Crystal record: SnW2Se6 (C2/m)

SnW2Se6 was built from SnPt2Se6 (C2/m; itself a constructed crystal) by replacing Pt by W.

Structure relaxed by rVV10 in our DFT code. Relaxed separately: r2SCAN+rVV10 (our DFT code).

Computing times, on virtual CPUs of a shared AMD EPYC server
Method | k-points | One run
rVV10 (our DFT code) | 8×8×3 | 72 s on 1 CPU
r2SCAN+rVV10 (our DFT code) | 8×8×3 | 53 s on 1 CPU
LMBJ (VASP) | 8×8×3 | not given
HSE06 (our DFT code) | 5×5×2 | 68 s on 2 CPUs
HISS+SOC (our DFT code) | 5×5×2 | 3.8 min on 8 CPUs
One run is the wall time to compute the 9-atom cell from scratch, at fixed geometry with those k-points, plus any analysis of its bands, orbitals and charges, which differs between methods.

The cell's proportions changed by 24% as it relaxed. The geometry comes from the rVV10 functional, which tends to make lattice constants too large, by up to about 3%.

The crystal is monoclinic (C2/m). Its primitive cell in extended XYZ format, in Å:
9
Lattice="6.603 -1.7416 -0.0506 6.603 1.7416 -0.0506 -4.8565 0 9.3776" pbc="T T T"
Se -1.009 0 2.543
Se 9.358 0 6.733
Se 2.613 0 3.805
Se 5.736 0 5.471
Se -0.102 0 8.291
Se 8.451 0 0.985
Sn 0 0 0
W 1.009 0 5.807
W 7.34 0 3.47

Sn has 6 Se at 2.74 Å.

At 0 K, rVV10 finds no imaginary vibration at the zone centre.

Property | rVV10 | r2SCAN+rVV10
Formation energy (eV/atom) | −0.316 | −0.452
Volume per atom (Å³) | 23.87 | 23.15
Bulk modulus (GPa) | 39 | 39
Shear modulus (GPa) | 22 | 24
Highest TO phonon at Γ (cm⁻¹) | 277 | 299

It has no band gap in rVV10.